Relaxed structures: P-3m1 MgI2(0001) on Fm-3m SnF3(111)

9 cells of MgI2(0001) on 4 of SnF3(111), with [2-1-10] along [10-1]; the film is strained by −1.5% and −1.5% in the plane and +1.0% along its normal. The learned potential PET-MAD placed the film on the substrate, for up to three pairs of terminations. DFT then relaxed up to 6 Å on each side of the interface, with the rest of the substrate held and the rest of the film rigid, and the same atoms of each slab alone.

The interface (96 F, 54 I, 27 Mg and 32 Sn atoms), relaxed in r2SCAN+rVV10:
209
Lattice="-12.279 0 0 6.1395 -10.634 0 0 0 51.2" pbc="T T F"
F 0.675 -10.2 6.778
F -2.395 -4.883 6.778
Sn -3.737 -9.293 6.871
Sn -6.807 -3.976 6.871
F -8.035 -6.043 7.272
F -11.105 -0.726 7.272
F -6.249 -9.077 7.475
F -9.319 -3.76 7.475
F -1.989 -10.433 7.626
F -5.059 -5.116 7.626
F -3.27 -7.336 7.832
F -6.34 -2.019 7.832
Sn -3.203 -5.398 8.427
Sn -6.273 -0.081 8.427
F 1.452 -6.178 8.599
F -1.618 -0.861 8.599
Sn -6.048 -10.578 8.747
Sn -9.118 -5.261 8.747
F -4.21 -9.595 8.949
F -7.279 -4.278 8.949
F -0.218 -8.849 9.141
F -3.288 -3.532 9.141
F -1.484 -5.788 9.351
F -4.554 -0.471 9.351
F 3.814 -6.609 10.006
F 0.744 -1.292 10.006
F -4.086 -5.973 10.07
F -7.156 -0.656 10.07
F -6.668 -9.484 10.253
F -9.737 -4.167 10.253
Sn 0.003 -7.042 10.591
Sn -3.067 -1.725 10.591
Sn -6.19 -7.158 10.725
Sn -9.26 -1.841 10.725
F -3.07 -10.481 12.06
F 3.07 -10.481 12.06
F -4.472 -8.052 12.06
F -1.668 -8.052 12.06
F 1.667 -8.052 12.06
F 4.472 -8.052 12.06
F -6.14 -5.164 12.06
F 0 -5.164 12.06
F -7.542 -2.735 12.06
F -4.737 -2.735 12.06
F -1.402 -2.735 12.06
F 1.402 -2.735 12.06
Sn -3.07 -8.862 13.205
Sn 3.07 -8.862 13.205
Sn -6.14 -3.545 13.205
Sn 0 -3.545 13.205
F -4.472 -9.671 14.35
F -1.668 -9.671 14.35
F 1.667 -9.671 14.35
F 4.472 -9.671 14.35
F -3.07 -7.242 14.35
F 3.07 -7.242 14.35
F -7.542 -4.354 14.35
F -4.737 -4.354 14.35
F -1.402 -4.354 14.35
F 1.402 -4.354 14.35
F -6.14 -1.925 14.35
F 0 -1.925 14.35
Sn -3.07 -5.317 15.712
Sn 3.07 -5.317 15.712
Sn -6.139 0 15.712
Sn 0 0 15.712
F -6.14 -8.709 17.073
F 0 -8.709 17.073
F -7.542 -6.28 17.073
F -4.737 -6.28 17.073
F -1.402 -6.28 17.073
F 1.402 -6.28 17.073
F -9.209 -3.392 17.073
F -3.07 -3.392 17.073
F -10.612 -0.963 17.073
F -7.807 -0.963 17.073
F -4.472 -0.963 17.073
F -1.667 -0.963 17.073
Sn -6.139 -7.089 18.218
Sn 0 -7.089 18.218
Sn -9.209 -1.772 18.218
Sn -3.07 -1.772 18.218
F -7.542 -7.899 19.363
F -4.737 -7.899 19.363
F -1.402 -7.899 19.363
F 1.402 -7.899 19.363
F -6.14 -5.47 19.363
F 0 -5.47 19.363
F -10.612 -2.582 19.363
F -7.807 -2.582 19.363
F -4.472 -2.582 19.363
F -1.668 -2.582 19.363
F -9.209 -0.153 19.363
F -3.07 -0.153 19.363
F -0.794 -10.133 20.645
Sn -2.972 -8.931 20.653
Sn -6.047 -3.544 20.664
Sn 3.037 -8.773 20.76
Sn -0.079 -3.514 20.764
F -3.865 -4.562 20.965
F -5.139 -10.037 21.107
F -8.268 -4.375 21.308
F -2.085 -6.712 21.567
F -4.997 -1.315 21.617
F 2.763 -6.75 21.656
F -0.52 -1.541 21.837
F -4.802 -6.838 22.217
F 1.484 -4.272 22.328
F 1.207 -9.182 22.355
F -7.559 -1.634 22.403
Sn -6.222 -0.023 22.39
F 4.88 -9.411 22.581
Sn -3.225 -5.5 22.559
Sn -5.872 -10.633 22.814
F -1.786 -4.238 22.84
Sn -9.121 -5.19 22.86
F -10.28 -1.109 22.956
F -1.743 -9.811 23.132
F -7.328 -5.984 23.248
F -4.698 -4.714 23.644
F -4.852 -9.132 23.686
F -8.675 -3.54 23.956
F -3.16 -6.702 24.15
Sn -5.504 -6.982 24.246
F -5.948 -0.578 24.233
Sn -8.587 -1.335 24.269
F 2.357 -6.047 24.364
F -0.245 -0.692 24.521
I -2.157 -9.292 27.21
I 1.954 -9.302 27.194
I -8.242 -5.754 27.244
I -0.1 -5.762 27.219
I -6.24 -2.232 27.247
I -2.158 -2.216 27.244
I -6.231 -9.293 27.268
I -4.169 -5.723 27.328
I -10.37 -2.241 27.28
Mg -4.185 -10.476 28.95
Mg -0.086 -10.472 28.888
Mg 3.974 -10.488 28.913
Mg 1.954 -6.946 28.88
Mg -0.143 -3.425 28.948
Mg -6.245 -6.938 28.987
Mg -2.099 -6.938 28.951
Mg -8.269 -3.411 28.955
Mg -4.172 -3.352 28.986
I -4.17 -8.12 30.641
I -0.079 -8.13 30.613
I 3.982 -8.126 30.626
I 1.952 -4.592 30.615
I -8.271 -1.025 30.609
I -4.202 -1.006 30.639
I -0.105 -1.028 30.618
I -6.23 -4.567 30.666
I -2.144 -4.581 30.669
I -6.204 -9.292 34.215
I -2.111 -9.292 34.215
I 1.982 -9.292 34.215
I -8.25 -5.748 34.215
I -4.157 -5.748 34.215
I -0.064 -5.748 34.215
I -10.297 -2.203 34.215
I -6.204 -2.203 34.215
I -2.111 -2.203 34.215
Mg -4.157 -10.472 35.902
Mg -0.064 -10.472 35.902
Mg 4.029 -10.472 35.902
Mg -6.204 -6.927 35.902
Mg -2.111 -6.927 35.902
Mg 1.982 -6.927 35.902
Mg -8.25 -3.382 35.902
Mg -4.157 -3.382 35.902
Mg -0.064 -3.382 35.902
I -4.157 -8.109 37.587
I -0.064 -8.109 37.587
I 4.029 -8.109 37.587
I -6.203 -4.565 37.587
I -2.11 -4.565 37.587
I 1.983 -4.565 37.587
I -8.25 -1.02 37.587
I -4.157 -1.02 37.587
I -0.064 -1.02 37.587
I -6.209 -9.299 41.113
I -2.116 -9.299 41.113
I 1.977 -9.299 41.113
I -8.256 -5.754 41.113
I -4.163 -5.754 41.113
I -0.07 -5.754 41.113
I -10.302 -2.209 41.113
I -6.209 -2.209 41.113
I -2.116 -2.209 41.113
Mg -4.163 -10.479 42.793
Mg -0.07 -10.479 42.793
Mg 4.023 -10.479 42.793
Mg -6.21 -6.935 42.793
Mg -2.117 -6.935 42.793
Mg 1.976 -6.935 42.793
Mg -8.256 -3.39 42.793
Mg -4.163 -3.39 42.793
Mg -0.07 -3.39 42.793
I -4.162 -8.116 44.467
I -0.069 -8.116 44.467
I 4.024 -8.116 44.467
I -6.208 -4.571 44.467
I -2.115 -4.571 44.467
I 1.978 -4.571 44.467
I -8.255 -1.026 44.467
I -4.162 -1.026 44.467
I -0.069 -1.026 44.467

The strained slab of P-3m1 MgI2(0001) alone (54 I and 27 Mg atoms), relaxed in r2SCAN+rVV10:
81
Lattice="-12.279 0 0 6.1395 -10.634 0 0 0 30.24" pbc="T T F"
I -6.174 -9.3 6.552
I -2.081 -9.3 6.552
I 2.012 -9.3 6.552
I -8.221 -5.755 6.552
I -4.128 -5.755 6.552
I -0.035 -5.755 6.552
I -10.267 -2.21 6.552
I -6.174 -2.21 6.552
I -2.081 -2.21 6.552
Mg -4.128 -10.48 8.231
Mg -0.035 -10.48 8.231
Mg 4.058 -10.48 8.231
Mg -6.175 -6.935 8.231
Mg -2.082 -6.935 8.231
Mg 2.011 -6.935 8.231
Mg -8.221 -3.391 8.231
Mg -4.128 -3.391 8.231
Mg -0.035 -3.391 8.231
I -4.128 -8.117 9.911
I -0.035 -8.117 9.911
I 4.058 -8.117 9.911
I -6.175 -4.572 9.911
I -2.082 -4.572 9.911
I 2.011 -4.572 9.911
I -8.221 -1.028 9.911
I -4.128 -1.028 9.911
I -0.035 -1.028 9.911
I -6.175 -9.3 13.436
I -2.082 -9.3 13.436
I 2.011 -9.3 13.436
I -8.221 -5.755 13.436
I -4.128 -5.755 13.436
I -0.035 -5.755 13.436
I -10.268 -2.21 13.436
I -6.175 -2.21 13.436
I -2.082 -2.21 13.436
Mg -4.128 -10.479 15.123
Mg -0.035 -10.479 15.123
Mg 4.058 -10.479 15.123
Mg -6.174 -6.934 15.123
Mg -2.081 -6.934 15.123
Mg 2.012 -6.934 15.123
Mg -8.221 -3.39 15.123
Mg -4.128 -3.39 15.123
Mg -0.035 -3.39 15.123
I -4.128 -8.116 16.809
I -0.035 -8.116 16.809
I 4.058 -8.116 16.809
I -6.174 -4.572 16.809
I -2.081 -4.572 16.809
I 2.012 -4.572 16.809
I -8.221 -1.027 16.809
I -4.128 -1.027 16.809
I -0.035 -1.027 16.809
I -6.18 -9.306 20.334
I -2.087 -9.306 20.334
I 2.006 -9.306 20.334
I -8.226 -5.761 20.334
I -4.133 -5.761 20.334
I -0.041 -5.761 20.334
I -10.273 -2.216 20.334
I -6.18 -2.216 20.334
I -2.087 -2.216 20.334
Mg -4.134 -10.486 22.014
Mg -0.041 -10.486 22.014
Mg 4.052 -10.486 22.014
Mg -6.181 -6.942 22.014
Mg -2.088 -6.942 22.014
Mg 2.005 -6.942 22.014
Mg -8.227 -3.397 22.014
Mg -4.134 -3.397 22.014
Mg -0.041 -3.397 22.014
I -4.133 -8.123 23.689
I -0.04 -8.123 23.689
I 4.053 -8.123 23.689
I -6.179 -4.578 23.689
I -2.086 -4.578 23.689
I 2.007 -4.578 23.689
I -8.226 -1.034 23.689
I -4.133 -1.034 23.689
I -0.04 -1.034 23.689
